Relaxed structures from a DFT study of gaseous Co(CO)(NO)(NCMe); name: (acetonitrile)(carbonyl)(nitrosyl)cobalt

They can include metastable forms and fragments. An ion may have rearranged or come apart. Learned potentials proposed many of the starting structures.

The neutral form of Co(CO)(NO)(NCMe) (3 C, 1 Co, 3 H, 2 N and 2 O atoms, singlet), relaxed in ωB97X-D3(BJ):
11
pbc="F F F"
Co -1.404 1.124 0.134
C -2.254 1.268 -1.443
O -2.846 1.482 -2.396
N -1.692 2.281 1.363
O -1.983 3.172 2.084
C 2.076 -1.871 0.047
C 0.955 -0.94 0.041
N 0.079 -0.204 0.035
H 2.512 -1.917 1.045
H 1.727 -2.863 -0.244
H 2.83 -1.532 -0.665

The cation of Co(CO)(NO)(NCMe) (3 C, 1 Co, 3 H, 2 N and 2 O atoms, charge +1, doublet), relaxed in ωB97X-D3(BJ):
11
pbc="F F F"
Co 0.239 1.362 1.147
C -1.476 1.31 2.059
O -2.458 1.296 2.598
N 1.436 2.575 1.623
O 1.975 3.434 2.135
C 0.033 -2.027 -1.93
C 0.074 -0.957 -0.946
N 0.106 -0.116 -0.17
H 0.645 -1.749 -2.789
H -0.999 -2.187 -2.247
H 0.425 -2.941 -1.48

The anion of Co(CO)(NO)(NCMe) (3 C, 1 Co, 3 H, 2 N and 2 O atoms, charge -1, doublet), relaxed in ωB97X-D3(BJ):
11
pbc="F F F"
Co -1.361 1.296 0.033
C -2.018 1.207 -1.584
O -2.464 1.155 -2.671
N -1.662 2.208 1.48
O -1.875 2.844 2.489
C 1.921 -1.784 0.05
C 0.854 -0.789 0.032
N 0.007 -0.006 0.004
H 2.51 -1.689 0.965
H 1.504 -2.794 0.008
H 2.584 -1.646 -0.807

The neutral form of Co(NO)(NCMe) (2 C, 1 Co, 3 H, 2 N and 1 O atoms, singlet), relaxed in ωB97X-D3(BJ):
9
pbc="F F F"
Co 1.011 1.313 -0.191
N 1.497 1.738 1.389
O 1.803 1.991 2.5
C -0.963 -1.185 -0.36
C -0.15 -0.078 -0.896
N 0.287 0.592 -1.786
H -0.318 -1.878 0.182
H -1.466 -1.706 -1.176
H -1.7 -0.787 0.338

The cation of Co(NO)(NCMe) (2 C, 1 Co, 3 H, 2 N and 1 O atoms, charge +1, doublet), relaxed in ωB97X-D3(BJ):
9
pbc="F F F"
Co -0.501 -0.33 -2.109
N -0.797 -0.738 -3.738
O -1 -1.002 -4.824
C 0.49 0.431 2.255
C 0.176 0.181 0.861
N -0.07 -0.018 -0.24
H 1.199 -0.323 2.601
H 0.931 1.425 2.35
H -0.428 0.374 2.844

The anion of Co(NO)(NCMe) (2 C, 1 Co, 3 H, 2 N and 1 O atoms, charge -1, doublet), relaxed in ωB97X-D3(BJ):
9
pbc="F F F"
Co 0.967 1.172 0.106
N 1.705 1.97 1.469
O 2.175 2.467 2.469
C -1.081 -1.281 -0.493
C -0.141 -0.124 -0.644
N 0.327 0.519 -1.586
H -0.579 -2.098 0.032
H -1.434 -1.64 -1.467
H -1.939 -0.984 0.115

The neutral form of Co(CO)(NCMe) (3 C, 1 Co, 3 H, 1 N and 1 O atoms, doublet), relaxed in ωB97X-D3(BJ):
9
pbc="F F F"
Co 1.445 -1.116 -1.155
C 2.598 -2.001 -2.069
O 3.371 -2.594 -2.681
C -1.566 1.207 1.248
C -0.593 0.454 0.469
N 0.174 -0.137 -0.144
H -1.881 2.087 0.687
H -2.433 0.579 1.454
H -1.115 1.521 2.191

The cation of Co(CO)(NCMe) (3 C, 1 Co, 3 H, 1 N and 1 O atoms, charge +1, triplet), relaxed in ωB97X-D3(BJ):
9
pbc="F F F"
Co 0.282 2.125 -0.166
C 0.528 3.982 -0.319
O 0.674 5.091 -0.408
C -0.312 -2.356 0.187
C -0.122 -0.92 0.075
N 0.029 0.211 -0.013
H 0.622 -2.818 0.512
H -1.097 -2.558 0.918
H -0.603 -2.757 -0.786

The anion of Co(CO)(NCMe) (3 C, 1 Co, 3 H, 1 N and 1 O atoms, charge -1, singlet), relaxed in ωB97X-D3(BJ):
9
pbc="F F F"
Co 1.006 -1.553 -0.777
C 2.118 -2.473 -1.678
O 2.889 -3.099 -2.304
C -1.164 1.612 0.91
C -0.996 0.102 0.843
N -0.204 -0.546 0.202
H -1.04 1.95 1.942
H -0.433 2.123 0.266
H -2.177 1.883 0.599
